Relaxed point defects in CuInTeS (I212121)

Each is one defect in a periodic cell, named by the atoms that it adds and removes. Nearby atoms may have rearranged, and its site needn't be the most stable one. Unless it was free, the lattice is the bulk crystal's, which may come from another functional.

Te in place of one In atom (Cu12In11S12Te13, charge +1), loosely relaxed in r2SCAN+rVV10:
48
Lattice="-2.9168 -8.8333 -5.8556 2.9168 -8.8333 5.8556 -11.6674 0 0" pbc="T T T"
In -5.81 -10.277 -4.319
In -11.737 -10.241 -4.333
Cu -8.753 -7.431 -4.116
Cu -2.914 -7.304 -4.114
S -4.246 -11.695 -2.903
S -10.195 -11.635 -2.908
S -7.373 -8.825 -2.935
S -1.603 -8.767 -2.937
S -10.077 -5.961 -2.923
S -4.285 -5.893 -2.942
Cu -8.747 -10.25 -1.786
Cu -8.768 -4.456 -1.801
Cu -2.914 -10.228 -1.734
Cu -2.916 -4.506 -1.74
In -11.683 -13.251 -1.607
In -5.874 -13.186 -1.597
In -11.679 -7.379 -1.529
In -5.816 -7.365 -1.544
Te -7.28 -17.429 -0.097
Te -4.431 -15.01 -0.08
Te -1.436 -17.374 -0.035
Te -10.182 -14.955 -0.034
Te -1.465 -11.556 -0.01
Te -7.267 -11.443 0
Te -10.197 -9.113 0.02
Te -7.324 -5.642 -0.013
Te -10.22 -3.226 -0.016
Te -4.356 -3.214 0.014
Te -4.309 -9.049 0.113
Te -1.502 -5.653 0.113
In -8.64 -13.294 1.535
In -2.959 -13.296 1.523
In -8.76 -7.363 1.595
Cu 0.19 -10.586 1.716
Cu -6.041 -4.204 1.693
Cu -5.808 -10.288 1.791
Cu -0.012 -4.369 1.778
Te -2.875 -7.336 2.065
S -4.5 -11.821 2.918
S -1.082 -9.131 2.88
S -7.162 -8.82 2.94
S 1.311 -5.889 2.919
S -4.737 -5.59 2.896
S 1.451 -11.952 2.988
Cu -0.049 -7.447 4.029
Cu -5.792 -7.277 4.026
In -2.871 -10.371 4.243
In -8.741 -10.31 4.276

Cu in place of one S atom (Cu13In12S11Te12, charge +1), relaxed in r2SCAN+rVV10:
48
Lattice="-2.9168 -8.8333 -5.8556 2.9168 -8.8333 5.8556 -11.6674 0 0" pbc="T T T"
In -5.855 -10.3 -4.25
Cu -3.127 -6.982 -4.282
Cu -8.76 -7.32 -4.086
In -11.817 -10.168 -4.027
S -4.282 -11.918 -3.029
S -10.088 -11.764 -2.959
S -7.428 -8.813 -2.93
Cu -2.055 -8.805 -2.923
S -10.081 -5.853 -2.911
S -4.282 -5.767 -2.841
Cu -8.769 -10.305 -1.781
In -11.782 -7.476 -1.827
Cu -8.73 -4.404 -1.748
Cu -2.867 -4.337 -1.703
In -11.617 -13.26 -1.614
In -5.858 -13.312 -1.564
Cu -3.113 -10.665 -1.633
In -5.872 -7.344 -1.586
Te -4.287 -9.051 -0.099
Te -10.234 -9.042 -0.069
Te -1.383 -5.664 -0.087
Te -10.111 -14.955 -0.006
Te -4.352 -15.008 0.009
Te -7.258 -11.491 -0.043
Te -1.379 -11.51 -0.009
Te -7.276 -5.62 0.026
Te -4.367 -3.195 0.03
Te -7.312 -17.459 0.084
Te -1.38 -17.45 0.059
Te -10.11 -3.177 0.072
In -2.931 -13.214 1.541
In -8.749 -7.39 1.549
In -8.695 -13.192 1.592
In -2.832 -7.333 1.566
Cu -5.774 -10.296 1.715
Cu 0.075 -4.505 1.697
Cu 0.069 -10.234 1.769
Cu -5.81 -4.433 1.795
S -4.498 -11.764 2.916
S 1.368 -11.726 2.936
S -7.126 -8.851 2.895
S -4.492 -5.939 2.918
S -1.325 -8.842 2.961
S 1.371 -5.933 2.951
Cu -5.767 -7.453 4.095
Cu 0.031 -7.388 4.112
In -8.653 -10.343 4.291
In -2.937 -10.31 4.319

Cu in place of one S atom (Cu13In12S11Te12, charge -1), loosely relaxed in r2SCAN+rVV10:
48
Lattice="-2.9168 -8.8333 -5.8556 2.9168 -8.8333 5.8556 -11.6674 0 0" pbc="T T T"
Te -10.467 -8.767 -5.618
In -5.824 -10.225 -4.292
Cu -8.878 -7.394 -4.138
In -12.247 -10.386 -3.79
Cu -2.539 -6.921 -3.828
S -4.431 -11.941 -2.978
S -10.108 -11.815 -3.012
S -7.452 -8.794 -2.958
S -10.063 -5.764 -2.994
S -4.265 -5.795 -2.833
Cu -2.175 -8.863 -2.41
Cu -2.591 -11.162 -2.031
In -12.074 -7.09 -2.023
Cu -8.904 -10.247 -1.829
Cu -8.619 -4.418 -1.843
Cu -2.827 -4.344 -1.73
In -5.971 -13.378 -1.58
In -11.552 -13.288 -1.61
In -5.792 -7.433 -1.581
Te -3.968 -9.165 -0.411
Te -10.446 -8.897 -0.241
Te -7.272 -11.379 -0.136
Te -10.101 -3.25 -0.083
Te -4.424 -15.049 -0.001
Te -10.031 -14.873 0.002
Te -7.227 -5.672 -0.033
Te -4.349 -3.126 -0.009
Te -1.352 -11.693 0.117
Te -1.382 -5.508 0.105
Te -1.204 -17.317 0.22
In -8.845 -7.401 1.434
In -2.834 -7.374 1.485
In -2.98 -13.314 1.614
In -8.645 -13.047 1.564
Cu -5.805 -10.284 1.676
Cu 0.063 -10.149 1.735
Cu -5.774 -4.44 1.745
Cu 0.158 -4.347 1.835
S -7.192 -8.828 2.822
S -4.472 -11.678 2.869
S 1.361 -11.653 2.915
S -4.551 -6.041 2.881
S -1.348 -8.823 3.006
S 1.395 -5.931 2.967
Cu -5.805 -7.532 4.119
Cu 0.092 -7.413 4.183
In -8.683 -10.29 4.337
In -3.022 -10.227 4.402

Cu in place of one S atom (Cu13In12S11Te12, charge -3), loosely relaxed in r2SCAN+rVV10:
48
Lattice="-2.9168 -8.8333 -5.8556 2.9168 -8.8333 5.8556 -11.6674 0 0" pbc="T T T"
Te -10.413 -8.843 -5.631
Te -3.917 -8.533 -4.887
In -5.848 -10.278 -4.123
Cu -8.866 -7.467 -4.113
In -12.312 -10.509 -3.879
Cu -2.556 -6.52 -3.592
S -10.13 -11.888 -3.046
S -10.065 -5.859 -2.988
S -4.418 -12.058 -2.93
S -7.568 -8.89 -2.844
Cu -2.303 -8.814 -2.836
S -4.458 -5.662 -2.67
Cu -2.64 -11.061 -2.025
In -12.065 -7.313 -2.026
Cu -8.825 -4.328 -1.781
Cu -8.972 -10.406 -1.726
Cu -2.773 -4.475 -1.674
In -11.563 -13.343 -1.622
In -5.933 -7.437 -1.553
In -5.902 -13.525 -1.541
Te -3.98 -9.137 -0.512
Te -10.407 -2.906 -0.362
Te -10.412 -8.958 -0.158
Te -7.243 -11.55 -0.109
Te -4.308 -15.229 -0.002
Te -10.095 -15.001 -0.022
Te -7.388 -5.643 -0.027
Te -4.277 -3.126 0.022
Te -1.387 -11.711 0.055
Te -1.294 -5.595 0.103
Cu -5.528 -10.278 1.4
In -2.859 -7.406 1.425
In -3.003 -13.326 1.566
In -8.695 -13.176 1.596
In -8.736 -7.563 1.576
Cu 0.058 -10.271 1.735
Cu -5.784 -4.496 1.671
Cu 0.233 -4.18 1.678
S -6.79 -8.834 2.601
S 1.275 -11.868 2.849
S -4.504 -11.748 2.827
S -4.509 -6.041 2.844
S 1.396 -5.841 2.827
S -1.398 -8.905 2.929
Cu -0.075 -7.254 3.79
In -9.149 -9.646 3.975
Cu -5.674 -7.578 4.116
In -3.036 -10.327 4.361

Cu in place of one Te atom (Cu13In12S12Te11, charge -1), loosely relaxed in r2SCAN+rVV10:
48
Lattice="-2.9168 -8.8333 -5.8556 2.9168 -8.8333 5.8556 -11.6674 0 0" pbc="T T T"
In -5.65 -10.097 -4.318
In -11.72 -10.3 -4.2
Cu -8.837 -7.352 -4.08
Cu -2.639 -7.065 -3.766
S -10.073 -11.743 -2.962
S -4.287 -11.761 -2.917
S -7.417 -8.826 -2.95
S -10.126 -5.861 -2.905
S -1.586 -8.854 -2.76
S -4.29 -5.829 -2.819
Cu -8.68 -10.359 -1.76
Cu -8.763 -4.393 -1.792
Cu -2.782 -10.522 -1.663
Cu -2.999 -4.27 -1.686
In -11.093 -13.847 -1.602
In -5.913 -13.24 -1.558
In -5.841 -7.413 -1.531
In -11.626 -7.308 -1.516
Te -1.18 -11.873 -0.119
Te -7.709 -17.134 -0.041
Te -1.076 -17.129 0.014
Cu -10.24 -15.722 -0.011
Te -4.395 -15.023 -0.023
Te -4.391 -9.27 -0.023
Te -10.235 -9.127 -0.022
Te -7.264 -5.589 -0.033
Te -1.537 -5.592 0.002
Te -10.232 -3.162 -0.018
Te -4.393 -2.888 -0.021
Te -7.617 -11.865 0.091
In -2.89 -13.24 1.527
In -2.958 -7.413 1.499
In -8.836 -7.316 1.483
In -9.366 -13.839 1.565
Cu -6.004 -10.51 1.623
Cu -5.795 -4.265 1.646
Cu -0.118 -10.359 1.725
Cu -0.031 -4.399 1.759
S -7.208 -8.857 2.733
S -4.51 -5.826 2.785
S -4.51 -11.754 2.882
S 1.278 -11.739 2.926
S -1.375 -8.824 2.917
S 1.339 -5.861 2.868
Cu -6.138 -7.081 3.765
Cu 0.062 -7.356 4.048
In -8.748 -10.295 4.17
In -3.142 -10.095 4.281

Cu in place of one In atom (Cu13In11S12Te12, charge -2), loosely relaxed in r2SCAN+rVV10:
48
Lattice="-2.9168 -8.8333 -5.8556 2.9168 -8.8333 5.8556 -11.6674 0 0" pbc="T T T"
In -11.675 -10.309 -4.283
In -5.839 -10.326 -4.267
Cu -8.75 -7.357 -4.092
Cu -2.918 -7.359 -4.091
S -10.084 -11.779 -2.921
S -4.259 -11.779 -2.911
S -7.398 -8.818 -2.921
S -1.577 -8.833 -2.921
S -10.094 -5.879 -2.924
S -4.253 -5.876 -2.922
Cu -8.748 -4.404 -1.76
In -5.897 -13.329 -1.667
Cu -8.721 -10.317 -1.75
Cu -2.978 -10.261 -1.718
Cu -2.858 -4.459 -1.717
In -11.673 -13.27 -1.582
In -5.745 -7.433 -1.507
In -11.742 -7.281 -1.509
Te -7.29 -17.422 -0.009
Te -1.47 -17.416 -0.011
Te -10.184 -14.985 -0.014
Te -4.375 -14.969 -0.017
Te -7.225 -11.521 0.001
Te -1.462 -11.537 -0.008
Te -10.222 -9.092 -0.023
Te -7.281 -5.643 -0.014
Te -10.241 -3.225 0.017
Te -4.388 -3.184 -0.012
Te -4.231 -8.957 0.119
Te -1.611 -5.775 0.11
In -2.933 -13.253 1.588
In -8.738 -13.231 1.563
In -8.748 -7.373 1.551
Cu -5.748 -10.255 1.728
Cu -2.938 -7.369 1.722
Cu -0.104 -4.478 1.721
Cu -0.037 -10.27 1.806
Cu -5.82 -4.454 1.8
S -1.407 -8.727 2.813
S -4.429 -5.962 2.817
S 1.33 -11.77 2.923
S -7.165 -8.833 2.921
S 1.334 -5.889 2.898
S -4.474 -11.75 2.952
Cu -0.02 -7.387 4.032
Cu -5.784 -7.337 4.029
In -2.819 -10.215 4.206
In -8.747 -10.308 4.273

Cu in place of one In atom (Cu13In11S12Te12, charge -1, atomic moments summing to 0.8 μB), loosely relaxed in r2SCAN+rVV10:
48
Lattice="-2.9168 -8.8333 -5.8556 2.9168 -8.8333 5.8556 -11.6674 0 0" pbc="T T T"
In -11.692 -10.333 -4.281
In -5.827 -10.31 -4.277
Cu -8.769 -7.368 -4.09
Cu -2.911 -7.35 -4.1
S -10.087 -11.778 -2.919
S -4.256 -11.777 -2.911
S -7.395 -8.816 -2.922
S -1.596 -8.843 -2.931
S -10.111 -5.895 -2.911
S -4.241 -5.873 -2.92
Cu -8.723 -10.312 -1.757
Cu -8.756 -4.412 -1.774
Cu -2.975 -10.27 -1.708
Cu -2.847 -4.456 -1.702
In -11.68 -13.257 -1.577
In -5.879 -13.317 -1.639
In -5.757 -7.413 -1.527
In -11.74 -7.331 -1.518
Te -7.306 -17.438 -0.008
Te -1.458 -17.4 -0.021
Te -10.167 -14.975 -0.018
Te -4.382 -14.992 -0.007
Te -7.212 -11.496 -0.002
Te -1.457 -11.537 0.004
Te -10.224 -9.107 -0.012
Te -7.274 -5.628 -0.021
Te -10.271 -3.255 -0.007
Te -4.389 -3.176 -0.012
Te -4.207 -8.937 0.109
Te -1.631 -5.79 0.12
In -8.746 -7.366 1.543
In -2.931 -13.263 1.582
In -8.723 -13.223 1.567
Cu -5.732 -10.254 1.729
Cu -2.949 -7.358 1.735
Cu -0.105 -4.484 1.722
Cu -0.037 -10.267 1.819
Cu -5.814 -4.44 1.795
S -1.413 -8.728 2.82
S -4.422 -5.94 2.823
S -4.479 -11.752 2.949
S 1.327 -11.781 2.926
S -7.147 -8.826 2.911
S 1.335 -5.89 2.903
Cu -0.026 -7.385 4.028
Cu -5.774 -7.334 4.028
In -2.833 -10.22 4.217
In -8.749 -10.301 4.262

In in place of one S atom (Cu12In13S11Te12, charge +1), relaxed in r2SCAN+rVV10:
48
Lattice="-2.9168 -8.8333 -5.8556 2.9168 -8.8333 5.8556 -11.6674 0 0" pbc="T T T"
Cu -3.411 -6.901 -4.509
In -5.922 -10.357 -4.272
Cu -8.732 -7.277 -4.077
In -11.445 -10.061 -3.95
S -4.38 -12.015 -3.061
In -2.491 -8.82 -2.997
S -9.949 -11.859 -2.916
S -7.459 -8.84 -2.946
S -9.952 -5.75 -2.885
S -4.392 -5.716 -2.925
In -11.393 -7.664 -1.945
Cu -2.84 -4.456 -1.756
Cu -8.718 -10.332 -1.73
In -5.933 -13.406 -1.593
In -11.611 -13.28 -1.623
In -5.937 -7.317 -1.631
Cu -8.722 -4.254 -1.647
Cu -3.401 -10.775 -1.505
Te -1.289 -5.854 -0.285
Te -1.602 -17.484 -0.106
Te -1.408 -11.456 -0.112
Te -7.175 -17.413 -0.019
Te -10.15 -15.029 0.017
Te -4.331 -14.98 -0.018
Te -7.268 -11.595 -0.015
Te -4.532 -9.082 0.005
Te -7.314 -5.622 0.025
Te -4.332 -3.284 -0.037
Te -10.133 -9.129 0.063
Te -10.085 -3.04 0.23
In -2.823 -7.395 1.427
In -3.005 -13.109 1.476
In -8.72 -13.264 1.626
In -8.725 -7.386 1.603
Cu 0.011 -4.55 1.59
Cu -5.767 -4.493 1.736
Cu -5.933 -10.348 1.826
Cu 0.044 -10.334 1.777
S -4.474 -6.022 2.826
S 1.372 -11.778 2.945
S -4.492 -11.702 2.942
S -1.315 -8.846 2.858
S 1.358 -5.894 2.906
S -7.173 -8.846 2.988
Cu -0.047 -7.327 3.982
Cu -5.75 -7.445 4.089
In -8.686 -10.369 4.334
In -2.832 -10.319 4.268

In in place of one S atom (Cu12In13S11Te12, charge +3), relaxed in r2SCAN+rVV10:
48
Lattice="-2.9168 -8.8333 -5.8556 2.9168 -8.8333 5.8556 -11.6674 0 0" pbc="T T T"
Cu -3.33 -6.913 -4.387
In -5.875 -10.32 -4.258
In -11.57 -10.292 -4.106
Cu -8.686 -7.303 -4.121
S -4.33 -11.955 -3.024
S -9.955 -5.767 -2.981
S -9.968 -11.837 -2.917
S -7.427 -8.816 -2.946
In -2.22 -8.772 -2.881
S -4.335 -5.718 -2.84
Cu -8.692 -10.324 -1.777
In -11.465 -7.298 -1.682
Cu -8.698 -4.349 -1.72
Cu -2.883 -4.326 -1.728
In -5.899 -13.355 -1.557
In -11.618 -13.265 -1.608
In -5.907 -7.327 -1.603
Cu -3.29 -10.744 -1.513
Te -1.405 -5.648 -0.11
Te -1.461 -17.464 -0.018
Te -10.157 -14.994 0.026
Te -4.31 -14.99 -0.023
Te -7.247 -11.519 -0.017
Te -1.393 -11.473 -0.039
Te -10.158 -9.099 -0.047
Te -4.402 -9.054 -0.022
Te -7.287 -5.62 0.035
Te -4.374 -3.224 0.024
Te -7.255 -17.416 0.063
Te -10.127 -3.193 0.087
In -2.97 -13.159 1.528
In -8.733 -13.198 1.579
In -8.725 -7.394 1.58
In -2.827 -7.36 1.556
Cu 0.079 -10.245 1.748
Cu 0.049 -4.513 1.701
Cu -5.84 -10.303 1.782
Cu -5.772 -4.498 1.78
S -4.503 -11.718 2.936
S 1.352 -11.73 2.928
S -1.303 -8.851 2.922
S -7.135 -8.845 2.947
S -4.492 -5.99 2.917
S 1.375 -5.917 2.933
Cu 0.003 -7.363 4.029
Cu -5.777 -7.445 4.12
In -8.669 -10.36 4.288
In -2.892 -10.301 4.309

In in place of one S atom (Cu12In13S11Te12, charge -1), relaxed in r2SCAN+rVV10:
48
Lattice="-2.9168 -8.8333 -5.8556 2.9168 -8.8333 5.8556 -11.6674 0 0" pbc="T T T"
Te -10.218 -8.68 -5.737
In -5.856 -10.328 -4.253
Cu -3.355 -6.999 -4.34
Cu -8.714 -7.353 -4.137
In -11.677 -10.379 -3.897
S -4.362 -11.941 -2.969
S -9.868 -5.756 -2.966
S -9.866 -11.944 -2.919
S -7.414 -8.831 -2.934
In -2.173 -8.821 -2.927
S -4.374 -5.663 -2.898
In -11.636 -7.325 -1.931
Cu -8.588 -4.321 -1.775
Cu -8.76 -10.299 -1.746
Cu -2.814 -4.395 -1.74
In -5.929 -13.355 -1.564
In -11.543 -13.272 -1.588
In -5.853 -7.318 -1.639
Cu -3.36 -10.66 -1.484
Te -1.544 -17.45 -0.086
Te -1.41 -11.483 -0.095
Te -10.229 -8.998 -0.056
Te -4.327 -14.976 -0.021
Te -7.286 -11.522 -0.009
Te -7.255 -5.632 0.016
Te -1.348 -5.63 -0.014
Te -10.077 -3.205 -0.02
Te -4.33 -3.213 -0.021
Te -10.177 -15.003 0.095
Te -4.496 -9.045 0.062
In -2.992 -13.102 1.503
In -2.798 -7.368 1.491
In -8.667 -13.245 1.635
In -8.752 -7.377 1.559
Cu 0.074 -10.299 1.712
Cu -5.672 -4.568 1.74
Cu 0.082 -4.405 1.712
Cu -5.935 -10.285 1.835
S 1.385 -11.75 2.912
S -4.453 -11.629 2.917
S -1.283 -8.844 2.89
S -4.459 -6.064 2.94
S 1.403 -5.849 2.926
S -7.197 -8.797 2.995
Cu 0.007 -7.311 3.994
Cu -5.786 -7.452 4.2
In -8.681 -10.357 4.336
In -2.865 -10.234 4.331

In in place of one Te atom (Cu12In13S12Te11, charge +1), loosely relaxed in r2SCAN+rVV10:
48
Lattice="-2.9168 -8.8333 -5.8556 2.9168 -8.8333 5.8556 -11.6674 0 0" pbc="T T T"
In -11.713 -10.318 -4.26
In -5.759 -10.203 -4.277
Cu -8.771 -7.326 -4.053
Cu -2.957 -7.417 -3.865
S -10.063 -11.74 -2.985
S -4.282 -11.757 -2.919
S -7.421 -8.825 -2.941
S -4.267 -5.852 -2.89
S -1.561 -8.851 -2.828
S -10.036 -5.879 -2.822
In -11.494 -13.508 -1.752
Cu -8.712 -10.324 -1.777
Cu -2.848 -10.413 -1.709
Cu -8.7 -4.385 -1.722
Cu -3 -4.319 -1.728
In -5.87 -13.25 -1.566
In -5.831 -7.398 -1.547
In -11.629 -7.329 -1.508
Te -1.302 -11.715 -0.078
Te -7.483 -17.251 0.011
Te -1.303 -17.249 -0.047
In -10.228 -15.351 -0.027
Te -4.397 -15.005 -0.018
Te -7.498 -11.719 0.04
Te -4.407 -9.225 -0.015
Te -10.239 -9.143 -0.019
Te -7.24 -5.615 0.002
Te -1.556 -5.611 -0.037
Te -10.233 -3.201 -0.009
Te -4.396 -3.013 -0.015
In -2.922 -13.247 1.532
In -2.956 -7.408 1.506
In -8.831 -7.332 1.474
In -8.973 -13.518 1.714
Cu -5.948 -10.439 1.683
Cu -0.083 -10.338 1.749
Cu -0.105 -4.387 1.706
Cu -5.788 -4.334 1.698
S -7.228 -8.86 2.789
S 1.239 -5.886 2.793
S -4.511 -11.767 2.896
S 1.284 -11.74 2.95
S -1.373 -8.835 2.904
S -4.518 -5.866 2.858
Cu -5.831 -7.434 3.826
Cu -0.028 -7.336 4.024
In -8.737 -10.323 4.225
In -3.037 -10.204 4.244

In in place of one Te atom (Cu12In13S12Te11, charge -1), relaxed in r2SCAN+rVV10:
48
Lattice="-2.9168 -8.8333 -5.8556 2.9168 -8.8333 5.8556 -11.6674 0 0" pbc="T T T"
In -11.681 -10.271 -4.29
In -5.869 -10.286 -4.247
Cu -8.761 -7.3 -4.062
Cu -3.068 -7.566 -3.844
S -10.04 -11.616 -2.985
S -10.101 -5.825 -2.959
S -4.297 -11.788 -2.929
S -7.416 -8.766 -2.923
S -4.238 -5.851 -2.915
S -1.565 -8.887 -2.81
Cu -8.761 -4.401 -1.785
Cu -2.919 -4.346 -1.767
Cu -2.885 -10.435 -1.707
Cu -8.674 -10.268 -1.74
In -5.905 -13.229 -1.551
In -11.594 -7.303 -1.598
In -5.823 -7.347 -1.551
In -11.209 -13.486 -1.542
Te -1.33 -11.672 -0.081
Te -7.297 -17.351 -0.048
Te -1.507 -17.351 0.012
In -10.233 -15.73 -0.009
Te -4.39 -14.961 -0.017
Te -7.463 -11.666 0.05
Te -4.394 -9.168 -0.02
Te -10.229 -9.08 -0.015
Te -7.318 -5.612 0.003
Te -1.485 -5.615 -0.037
Te -10.227 -3.159 -0.014
Te -4.396 -3.152 -0.018
In -9.247 -13.486 1.516
In -2.886 -13.229 1.518
In -2.973 -7.346 1.519
In -8.864 -7.306 1.57
Cu -5.898 -10.432 1.673
Cu -0.111 -10.278 1.708
Cu -5.884 -4.339 1.728
Cu -0.031 -4.411 1.751
S -7.224 -8.886 2.781
S -4.49 -11.785 2.897
S -1.376 -8.774 2.881
S -4.56 -5.841 2.877
S 1.313 -5.826 2.928
S 1.25 -11.621 2.959
Cu -5.737 -7.545 3.811
Cu -0.04 -7.303 4.014
In -2.923 -10.282 4.217
In -8.781 -10.266 4.262

In in place of one Te atom (Cu12In13S12Te11, charge -3), loosely relaxed in r2SCAN+rVV10:
48
Lattice="-2.9168 -8.8333 -5.8556 2.9168 -8.8333 5.8556 -11.6674 0 0" pbc="T T T"
In -6.008 -10.354 -4.312
In -11.578 -10.397 -4.242
Cu -8.75 -7.304 -4.076
Cu -2.865 -7.9 -3.848
S -3.211 -5.756 -3.465
S -4.356 -11.757 -2.951
S -10.034 -11.786 -2.88
S -7.476 -8.842 -2.944
S -10.038 -5.816 -2.908
S -1.426 -9.114 -2.685
In -5.737 -6.92 -2.112
Cu -8.722 -4.32 -1.755
Cu -2.656 -4.325 -1.81
Cu -8.731 -10.302 -1.724
Cu -3.096 -10.37 -1.603
In -11.576 -7.317 -1.611
In -5.875 -13.211 -1.517
In -11.496 -13.423 -1.321
Te -4.6 -8.855 -0.192
Te -4.387 -3.28 -0.179
Te -7.282 -17.41 0.009
Te -4.391 -14.916 -0.006
Te -10.221 -9.056 0.042
Te -7.342 -5.655 0.004
Te -1.422 -5.649 0.029
Te -10.239 -3.153 0.015
Te -1.531 -17.405 0.088
In -10.231 -15.513 0.143
Te -1.606 -11.624 0.102
Te -7.332 -11.527 0.05
In -9.019 -13.378 1.477
In -3.013 -7.388 1.495
In -8.866 -7.214 1.624
Cu -0.11 -10.292 1.703
Cu -5.892 -10.165 1.697
Cu -5.873 -4.414 1.7
Cu -0.041 -4.368 1.797
In -2.764 -13.503 1.898
S -4.591 -11.652 2.856
S 1.417 -11.522 2.915
S -1.411 -8.788 2.9
S -7.222 -8.734 2.906
S -4.522 -5.836 2.914
S 1.227 -5.824 2.999
Cu -5.691 -7.468 3.959
Cu -0.096 -7.333 4.08
In -2.983 -10.308 4.207
In -8.729 -10.196 4.329

In in place of one Te atom (Cu12In13S12Te11, charge -2, atomic moments summing to 0.7 μB), loosely relaxed in r2SCAN+rVV10:
48
Lattice="-2.9168 -8.8333 -5.8556 2.9168 -8.8333 5.8556 -11.6674 0 0" pbc="T T T"
In -5.963 -10.332 -4.289
In -11.618 -10.38 -4.225
Cu -8.75 -7.332 -4.063
Cu -2.93 -7.707 -3.823
S -3.208 -5.539 -3.501
S -10.072 -11.809 -2.894
S -4.332 -11.752 -2.93
S -7.516 -8.905 -2.943
S -10.025 -5.837 -2.867
S -1.471 -8.993 -2.752
In -5.771 -7.016 -2.121
Cu -8.75 -10.362 -1.725
Cu -8.702 -4.33 -1.735
Cu -2.672 -4.238 -1.739
Cu -3.043 -10.33 -1.649
In -11.58 -7.318 -1.564
In -5.867 -13.217 -1.518
In -11.555 -13.427 -1.412
Te -4.6 -8.923 -0.167
Te -4.394 -3.233 -0.124
Te -7.331 -17.389 0.019
Te -4.391 -14.933 0.013
Te -1.561 -11.588 0.03
Te -10.218 -9.088 0.032
Te -7.304 -5.672 -0.014
Te -1.455 -5.644 0.032
Te -10.229 -3.182 0.027
Te -1.485 -17.358 0.09
In -10.222 -15.421 0.098
Te -7.403 -11.606 0.071
In -3.033 -7.405 1.486
In -9.016 -13.414 1.629
In -8.831 -7.257 1.587
Cu -5.872 -10.283 1.686
Cu -0.111 -10.29 1.717
Cu -5.875 -4.417 1.703
In -2.712 -13.5 1.8
Cu -0.058 -4.391 1.799
S -4.508 -11.745 2.85
S 1.431 -11.49 2.943
S -7.188 -8.779 2.882
S -1.422 -8.799 2.902
S -4.522 -5.839 2.914
S 1.231 -5.869 2.955
Cu -5.706 -7.469 3.935
Cu -0.102 -7.345 4.075
In -2.995 -10.295 4.222
In -8.69 -10.187 4.353

In in place of one Cu atom (Cu11In13S12Te12, charge +2), loosely relaxed in r2SCAN+rVV10:
48
Lattice="-2.9168 -8.8333 -5.8556 2.9168 -8.8333 5.8556 -11.6674 0 0" pbc="T T T"
In -11.589 -10.356 -4.335
In -5.902 -10.392 -4.176
In -2.918 -7.352 -4.236
Cu -8.753 -7.363 -4.068
S -10.08 -11.789 -2.915
S -4.244 -11.788 -2.898
S -7.44 -8.835 -2.917
S -10.055 -5.874 -2.918
S -4.345 -5.81 -2.851
S -1.489 -8.886 -2.846
Cu -8.753 -10.321 -1.77
Cu -8.75 -4.394 -1.757
Cu -2.915 -4.367 -1.756
Cu -2.905 -10.345 -1.735
In -5.832 -13.275 -1.562
In -11.755 -13.201 -1.635
In -5.922 -7.413 -1.485
In -11.573 -7.298 -1.486
Te -10.047 -14.865 -0.151
Te -7.271 -17.395 0.008
Te -4.389 -14.997 0.02
Te -7.279 -11.514 -0.014
Te -1.439 -11.51 0.04
Te -10.192 -9.122 0.01
Te -4.361 -9.109 -0.006
Te -7.315 -5.607 0.021
Te -1.482 -5.606 -0.015
Te -10.221 -3.223 0.029
Te -4.4 -3.207 0.004
In -3.019 -13.184 1.54
In -8.684 -13.184 1.648
In -8.762 -7.363 1.571
In -2.914 -7.359 1.551
Cu -5.842 -10.302 1.762
Cu 0.015 -10.288 1.789
Cu -5.842 -4.428 1.782
Cu -0.04 -4.426 1.771
S 1.344 -11.755 2.935
S -7.167 -8.824 2.911
S -1.342 -8.821 2.91
S -4.475 -5.881 2.903
S 1.315 -5.883 2.904
S -4.522 -11.739 2.953
Cu -5.724 -7.445 3.994
Cu -0.079 -7.283 4.026
In -8.666 -10.342 4.247
In -2.905 -10.289 4.277
Te 1.29 -8.698 5.74

In in place of one Cu atom (Cu11In13S12Te12, charge +1, atomic moments summing to 0.6 μB), relaxed in r2SCAN+rVV10:
48
Lattice="-2.9168 -8.8333 -5.8556 2.9168 -8.8333 5.8556 -11.6674 0 0" pbc="T T T"
In -11.469 -10.447 -4.338
In -5.864 -10.312 -4.22
Cu -8.744 -7.355 -4.083
In -2.895 -7.341 -3.971
S -9.991 -11.861 -2.892
S -4.267 -11.788 -2.929
S -7.434 -8.816 -2.914
S -10.073 -5.885 -2.936
S -12.987 -9.092 -2.83
S -4.515 -5.638 -2.803
Cu -8.737 -10.318 -1.762
Cu -8.797 -4.396 -1.752
Cu -2.909 -10.386 -1.748
Cu -2.932 -4.346 -1.745
In -5.845 -13.28 -1.595
In -11.745 -13.203 -1.618
In -11.583 -7.364 -1.537
In -5.936 -7.346 -1.503
Te -10.102 -14.901 -0.158
Te -1.563 -17.464 -0.121
Te -4.374 -9.093 -0.063
Te -1.466 -5.632 -0.056
Te -7.272 -17.394 0
Te -4.389 -14.966 0.014
Te -7.267 -11.524 -0.013
Te -10.169 -9.113 0.023
Te -7.337 -5.58 0.041
Te -10.234 -3.202 0.024
Te -4.38 -3.18 0.026
Te -1.45 -11.515 0.051
In -2.887 -7.391 1.514
In -8.714 -13.228 1.593
In -3.106 -13.1 1.562
In -8.778 -7.334 1.586
Cu -5.844 -10.255 1.729
Cu 0.038 -10.306 1.784
Cu -5.771 -4.485 1.775
Cu -0.047 -4.428 1.752
S 1.356 -11.784 2.922
S -7.189 -8.816 2.894
S -1.336 -8.837 2.897
S -4.443 -5.948 2.896
S 1.295 -5.869 2.916
S -4.598 -11.677 2.988
Cu -5.772 -7.448 4.011
Cu -0.094 -7.29 4.03
In -8.696 -10.325 4.241
In -2.906 -10.284 4.277
